Relaxed crystal structures

La2BeSiO2 (P63/mmc), relaxed in r2SCAN:
{"group": "P6_3/mmc", "cell": {"a": 4.014, "c": 15.741}, "sites": [["La", "4f", "1/3", "2/3", 0.0985], ["O", "4f", "1/3", "2/3", 0.942], ["Be", "2d", "1/3", "2/3", 0.75], ["Si", "2b", 0, 0, 0.25]]}

NaLaO2 (R-3m), relaxed in r2SCAN:
{"group": "R-3m", "cell": {"a": 3.927, "c": 27.871}, "sites": [["La", "6c", 0, 0, 0.3893], ["O", "6c", 0, 0, 0.301], ["O", "6c", 0, 0, 0.1103], ["Na", "6c", 0, 0, 0.1954]]}

LiLaO2 (P21/c), relaxed in PBEsol:
{"group": "P2_1/c", "cell": {"a": 5.829, "b": 6.159, "c": 5.838, "beta": 102.36}, "sites": [["La", "4e", 0.2984, 0.0703, 0.1973], ["Li", "4e", 0.1644, 0.6409, 0.1872], ["O", "4e", 0.0729, 0.3696, 0.2968], ["O", "4e", 0.4101, 0.7605, 0.4848]]}

La2ZnGeO2 (P63/mmc), relaxed in r2SCAN:
{"group": "P6_3/mmc", "cell": {"a": 4.155, "c": 15.557}, "sites": [["La", "4f", "1/3", "2/3", 0.0963], ["O", "4f", "1/3", "2/3", 0.9428], ["Zn", "2d", "1/3", "2/3", 0.75], ["Ge", "2b", 0, 0, 0.25]]}

KLa5Zn2Ge2O6 (P-3m1), relaxed in r2SCAN:
{"group": "P-3m1", "cell": {"a": 4.104, "c": 21.396}, "sites": [["La", "1a", 0, 0, 0], ["O", "2d", "1/3", "2/3", 0.0457], ["La", "2d", "2/3", "1/3", 0.1281], ["O", "2c", 0, 0, 0.1392], ["O", "2d", "2/3", "1/3", 0.2328], ["La", "2c", 0, 0, 0.2718], ["Zn", "2d", "2/3", "1/3", 0.3805], ["Ge", "2d", "1/3", "2/3", 0.3722], ["K", "1b", 0, 0, 0.5]]}

KLa4Zn2GeAsO5 (P21/m), relaxed in r2SCAN:
{"group": "P2_1/m", "cell": {"a": 7.1, "b": 4.104, "c": 19.013, "beta": 97.05}, "sites": [["K", "2e", 0.7482, 0.25, 0.4994], ["La", "2e", 0.9425, 0.25, 0.0751], ["La", "2e", 0.4404, 0.75, 0.0741], ["La", "2e", 0.6578, 0.25, 0.2331], ["La", "2e", 0.163, 0.75, 0.2341], ["Zn", "2e", 0.0443, 0.25, 0.3646], ["Zn", "2e", 0.5314, 0.75, 0.3649], ["Ge", "2e", 0.3718, 0.25, 0.3584], ["As", "2e", 0.8667, 0.75, 0.3587], ["O", "2e", 0.2458, 0.25, 0.0002], ["O", "2e", 0.6168, 0.25, 0.1054], ["O", "2e", 0.1201, 0.75, 0.1073], ["O", "2e", 0.9803, 0.25, 0.2016], ["O", "2e", 0.4856, 0.75, 0.2]]}

CsLa4Zn2GeAsO5 (P21/m), relaxed in r2SCAN:
{"group": "P2_1/m", "cell": {"a": 7.108, "b": 4.112, "c": 19.749, "beta": 96.75}, "sites": [["Cs", "2e", 0.7546, 0.25, 0.4991], ["La", "2e", 0.9416, 0.25, 0.072], ["La", "2e", 0.4397, 0.75, 0.0711], ["La", "2e", 0.6547, 0.25, 0.2239], ["La", "2e", 0.1594, 0.75, 0.2246], ["Zn", "2e", 0.0386, 0.25, 0.3495], ["Zn", "2e", 0.5262, 0.75, 0.3505], ["Ge", "2e", 0.3675, 0.25, 0.3463], ["As", "2e", 0.8609, 0.75, 0.3428], ["O", "2e", 0.2466, 0.25, 0.0002], ["O", "2e", 0.6157, 0.25, 0.1013], ["O", "2e", 0.1182, 0.75, 0.1027], ["O", "2e", 0.9786, 0.25, 0.1935], ["O", "2e", 0.482, 0.75, 0.1921]]}

CsLa8Zn4Ge3AsO9 (P21/m), relaxed in r2SCAN:
{"group": "P2_1/m", "cell": {"a": 7.152, "b": 4.133, "c": 35.228, "beta": 93.83}, "sites": [["Cs", "2e", 0.7547, 0.25, 0.4995], ["La", "2e", 0.5958, 0.25, 0.0395], ["La", "2e", 0.0962, 0.75, 0.0395], ["La", "2e", 0.9574, 0.25, 0.1242], ["La", "2e", 0.4572, 0.75, 0.1243], ["La", "2e", 0.0021, 0.25, 0.2612], ["La", "2e", 0.5024, 0.75, 0.2606], ["La", "2e", 0.6946, 0.25, 0.3465], ["La", "2e", 0.1996, 0.75, 0.3467], ["Zn", "2e", 0.6465, 0.25, 0.1926], ["Zn", "2e", 0.1463, 0.75, 0.1927], ["Zn", "2e", 0.0606, 0.25, 0.416], ["Zn", "2e", 0.5476, 0.75, 0.4167], ["Ge", "2e", 0.3128, 0.25, 0.1925], ["Ge", "2e", 0.8131, 0.75, 0.1926], ["Ge", "2e", 0.3897, 0.25, 0.4144], ["As", "2e", 0.8837, 0.75, 0.4126], ["O", "2e", 0.2504, 0.25, 0.0001], ["O", "2e", 0.9349, 0.25, 0.0561], ["O", "2e", 0.435, 0.75, 0.0562], ["O", "2e", 0.6182, 0.25, 0.107], ["O", "2e", 0.1182, 0.75, 0.1069], ["O", "2e", 0.6742, 0.25, 0.2783], ["O", "2e", 0.175, 0.75, 0.2785], ["O", "2e", 0.0231, 0.25, 0.3295], ["O", "2e", 0.5262, 0.75, 0.3287]]}

CsLa8Zn4Si3AsO9 (P21/m), relaxed in r2SCAN:
{"group": "P2_1/m", "cell": {"a": 7.113, "b": 4.109, "c": 35.315, "beta": 93.8}, "sites": [["Cs", "2e", 0.7546, 0.25, 0.4991], ["La", "2e", 0.5961, 0.25, 0.0398], ["La", "2e", 0.0963, 0.75, 0.0398], ["La", "2e", 0.9576, 0.25, 0.1248], ["La", "2e", 0.4575, 0.75, 0.1249], ["La", "2e", 0.0021, 0.25, 0.2612], ["La", "2e", 0.5026, 0.75, 0.2608], ["La", "2e", 0.695, 0.25, 0.3469], ["La", "2e", 0.1994, 0.75, 0.347], ["Zn", "2e", 0.6467, 0.25, 0.1929], ["Zn", "2e", 0.1465, 0.75, 0.193], ["Zn", "2e", 0.0646, 0.25, 0.4161], ["Zn", "2e", 0.5434, 0.75, 0.4166], ["Si", "2e", 0.3131, 0.25, 0.1929], ["Si", "2e", 0.8133, 0.75, 0.193], ["Si", "2e", 0.3905, 0.25, 0.4146], ["As", "2e", 0.8833, 0.75, 0.413], ["O", "2e", 0.2504, 0.25, 0], ["O", "2e", 0.9352, 0.25, 0.0566], ["O", "2e", 0.4352, 0.75, 0.0567], ["O", "2e", 0.6185, 0.25, 0.1074], ["O", "2e", 0.1184, 0.75, 0.1074], ["O", "2e", 0.6744, 0.25, 0.2785], ["O", "2e", 0.175, 0.75, 0.2786], ["O", "2e", 0.0235, 0.25, 0.3297], ["O", "2e", 0.5262, 0.75, 0.329]]}

CsLa12Zn6Ge5AsO13 (P21/m), relaxed in r2SCAN:
{"group": "P2_1/m", "cell": {"a": 7.167, "b": 4.14, "c": 50.756, "beta": 92.65}, "sites": [["Cs", "2e", 0.7548, 0.25, 0.4996], ["La", "2e", 0.9256, 0.25, 0.0273], ["La", "2e", 0.426, 0.75, 0.0273], ["La", "2e", 0.6117, 0.25, 0.0859], ["La", "2e", 0.1117, 0.75, 0.0859], ["La", "2e", 0.6427, 0.25, 0.1805], ["La", "2e", 0.1427, 0.75, 0.1805], ["La", "2e", 0.9956, 0.25, 0.2398], ["La", "2e", 0.4954, 0.75, 0.2398], ["La", "2e", 0.0263, 0.25, 0.3346], ["La", "2e", 0.5267, 0.75, 0.3342], ["La", "2e", 0.7101, 0.25, 0.3937], ["La", "2e", 0.2151, 0.75, 0.3938], ["Zn", "2e", 0.9606, 0.25, 0.1333], ["Zn", "2e", 0.4605, 0.75, 0.1333], ["Zn", "2e", 0.6777, 0.25, 0.2871], ["Zn", "2e", 0.1775, 0.75, 0.2871], ["Zn", "2e", 0.0693, 0.25, 0.4417], ["Zn", "2e", 0.5558, 0.75, 0.4422], ["Ge", "2e", 0.2939, 0.25, 0.1332], ["Ge", "2e", 0.7939, 0.75, 0.1332], ["Ge", "2e", 0.3441, 0.25, 0.2871], ["Ge", "2e", 0.8444, 0.75, 0.2872], ["Ge", "2e", 0.3983, 0.25, 0.4407], ["As", "2e", 0.8924, 0.75, 0.4395], ["O", "2e", 0.2503, 0.25, 0], ["O", "2e", 0.5962, 0.25, 0.0388], ["O", "2e", 0.0962, 0.75, 0.0388], ["O", "2e", 0.9412, 0.25, 0.0739], ["O", "2e", 0.4411, 0.75, 0.074], ["O", "2e", 0.98, 0.25, 0.1926], ["O", "2e", 0.4801, 0.75, 0.1926], ["O", "2e", 0.6582, 0.25, 0.2278], ["O", "2e", 0.1581, 0.75, 0.2278], ["O", "2e", 0.6967, 0.25, 0.3465], ["O", "2e", 0.1974, 0.75, 0.3466], ["O", "2e", 0.0404, 0.25, 0.3819], ["O", "2e", 0.5435, 0.75, 0.3814]]}

CsLa12Zn6Ge5AsO13 (P2/m), relaxed in r2SCAN:
{"group": "P2/m", "cell": {"a": 7.209, "b": 4.138, "c": 51.344, "beta": 90.33}, "sites": [["Cs", "1c", 0, 0, 0.5], ["Cs", "1h", 0.5, 0.5, 0.5], ["La", "2m", 0.6273, 0, 0.033], ["La", "2n", 0.1733, 0.5, 0.0337], ["La", "2m", -0.0225, 0, 0.09], ["La", "2n", 0.487, 0.5, 0.0931], ["La", "2m", -0.0123, 0, 0.185], ["La", "2n", 0.4869, 0.5, 0.185], ["La", "2m", 0.6566, 0, 0.2434], ["La", "2n", 0.1567, 0.5, 0.2435], ["La", "2m", 0.6608, 0, 0.337], ["La", "2n", 0.16, 0.5, 0.3366], ["La", "2m", -0.0015, 0, 0.3951], ["La", "2n", 0.4931, 0.5, 0.3953], ["Zn", "2m", 0.6528, 0, 0.1383], ["Zn", "2n", 0.1516, 0.5, 0.1382], ["Zn", "2m", -0.0085, 0, 0.2901], ["Zn", "2n", 0.4918, 0.5, 0.2901], ["Zn", "2m", 0.657, 0, 0.4425], ["Zn", "2n", 0.1708, 0.5, 0.4428], ["Ge", "2m", 0.3183, 0, 0.1387], ["Ge", "2n", 0.821, 0.5, 0.1382], ["Ge", "2m", 0.3245, 0, 0.2901], ["Ge", "2n", 0.8241, 0.5, 0.2902], ["Ge", "2m", 0.3283, 0, 0.4409], ["As", "2n", 0.8338, 0.5, 0.4409], ["O", "2m", 0.3053, 0, 0.0127], ["O", "2m", -0.0378, 0, 0.0443], ["O", "2n", 0.4938, 0.5, 0.0457], ["O", "2m", 0.6446, 0, 0.0817], ["O", "2n", 0.1564, 0.5, 0.0785], ["O", "2m", 0.6551, 0, 0.1968], ["O", "2n", 0.155, 0.5, 0.197], ["O", "2m", -0.0113, 0, 0.2317], ["O", "2n", 0.4892, 0.5, 0.2316], ["O", "2m", -0.0058, 0, 0.3486], ["O", "2n", 0.4932, 0.5, 0.3488], ["O", "2m", 0.6652, 0, 0.3836], ["O", "2n", 0.16, 0.5, 0.383]]}

CsLa4Zn2GeAsO5 (P2/m), relaxed in r2SCAN:
{"group": "P2/m", "cell": {"a": 7.111, "b": 4.112, "c": 19.749, "beta": 96.83}, "sites": [["Cs", "1g", 0.5, 0, 0.5], ["Cs", "1f", 0, 0.5, 0.5], ["La", "2m", 0.6904, 0, 0.0721], ["La", "2n", 0.1911, 0.5, 0.0709], ["La", "2m", 0.4052, 0, 0.224], ["La", "2n", 0.9104, 0.5, 0.2244], ["Zn", "2m", 0.79, 0, 0.3497], ["Zn", "2n", 0.2769, 0.5, 0.3501], ["Ge", "2m", 0.118, 0, 0.3448], ["As", "2n", 0.6124, 0.5, 0.3443], ["O", "1a", 0, 0, 0], ["O", "1e", 0.5, 0.5, 0], ["O", "2m", 0.3669, 0, 0.1018], ["O", "2n", 0.8676, 0.5, 0.1021], ["O", "2m", 0.7289, 0, 0.1935], ["O", "2n", 0.2328, 0.5, 0.192]]}

CsLa12Zn6Ge5AsO13 (Pm), relaxed in r2SCAN:
{"group": "Pm", "cell": {"a": 7.167, "b": 4.14, "c": 50.755, "beta": 92.66}, "sites": [["Cs", "1a", 0.8559, 0, 0.8074], ["Cs", "1b", 0.3462, 0.5, 0.8082], ["La", "1a", 0.9266, 0, 0.0272], ["La", "1b", 0.4249, 0.5, 0.0273], ["La", "1a", 0.6117, 0, 0.0858], ["La", "1b", 0.1116, 0.5, 0.0859], ["La", "1a", 0.6427, 0, 0.1805], ["La", "1b", 0.1427, 0.5, 0.1805], ["La", "1a", 0.9955, 0, 0.2398], ["La", "1b", 0.4955, 0.5, 0.2398], ["La", "1a", 0.0266, 0, 0.3344], ["La", "1b", 0.5266, 0.5, 0.3344], ["La", "1a", 0.7127, 0, 0.3937], ["La", "1b", 0.2127, 0.5, 0.3937], ["La", "1a", 0.7438, 0, 0.4883], ["La", "1b", 0.2438, 0.5, 0.4883], ["La", "1a", 0.0967, 0, 0.5476], ["La", "1b", 0.5966, 0.5, 0.5476], ["La", "1a", 0.1275, 0, 0.6424], ["La", "1b", 0.6279, 0.5, 0.642], ["La", "1a", 0.8114, 0, 0.7015], ["La", "1b", 0.3164, 0.5, 0.7016], ["La", "1a", 0.8858, 0, 0.914], ["La", "1b", 0.3908, 0.5, 0.9142], ["La", "1a", 0.5745, 0, 0.9729], ["La", "1b", 0.0738, 0.5, 0.9725], ["Zn", "1a", 0.9605, 0, 0.1332], ["Zn", "1b", 0.4606, 0.5, 0.1332], ["Zn", "1a", 0.6777, 0, 0.2871], ["Zn", "1b", 0.1777, 0.5, 0.2871], ["Zn", "1a", 0.0616, 0, 0.441], ["Zn", "1b", 0.5616, 0.5, 0.441], ["Zn", "1a", 0.7789, 0, 0.5949], ["Zn", "1b", 0.2787, 0.5, 0.5949], ["Zn", "1a", 0.1706, 0, 0.7495], ["Zn", "1b", 0.6571, 0.5, 0.75], ["Zn", "1a", 0.545, 0, 0.8655], ["Zn", "1b", 0.0315, 0.5, 0.866], ["Ge", "1a", 0.2939, 0, 0.1332], ["Ge", "1b", 0.7939, 0.5, 0.1332], ["Ge", "1a", 0.3443, 0, 0.2871], ["Ge", "1b", 0.8443, 0.5, 0.2871], ["Ge", "1a", 0.395, 0, 0.441], ["Ge", "1b", 0.895, 0.5, 0.441], ["Ge", "1a", 0.4453, 0, 0.5949], ["Ge", "1b", 0.9456, 0.5, 0.595], ["Ge", "1a", 0.4996, 0, 0.7485], ["Ge", "1b", 0.7025, 0.5, 0.8671], ["As", "1b", 0.9937, 0.5, 0.7473], ["As", "1a", 0.2085, 0, 0.8683], ["O", "1a", 0.2477, 0, 0], ["O", "1b", 0.7524, 0.5, -0.0001], ["O", "1a", 0.5954, 0, 0.0386], ["O", "1b", 0.0968, 0.5, 0.0389], ["O", "1a", 0.9409, 0, 0.0739], ["O", "1b", 0.4415, 0.5, 0.0739], ["O", "1a", 0.9801, 0, 0.1925], ["O", "1b", 0.4801, 0.5, 0.1925], ["O", "1a", 0.6581, 0, 0.2278], ["O", "1b", 0.1581, 0.5, 0.2278], ["O", "1a", 0.697, 0, 0.3465], ["O", "1b", 0.197, 0.5, 0.3465], ["O", "1a", 0.0423, 0, 0.3817], ["O", "1b", 0.5423, 0.5, 0.3817], ["O", "1a", 0.081, 0, 0.5004], ["O", "1b", 0.581, 0.5, 0.5004], ["O", "1a", 0.7595, 0, 0.5356], ["O", "1b", 0.2594, 0.5, 0.5356], ["O", "1a", 0.798, 0, 0.6543], ["O", "1b", 0.2987, 0.5, 0.6544], ["O", "1a", 0.1416, 0, 0.6897], ["O", "1b", 0.6448, 0.5, 0.6892], ["O", "1a", 0.557, 0, 0.9264], ["O", "1b", 0.0606, 0.5, 0.9258], ["O", "1a", 0.903, 0, 0.9609], ["O", "1b", 0.4047, 0.5, 0.9613]]}
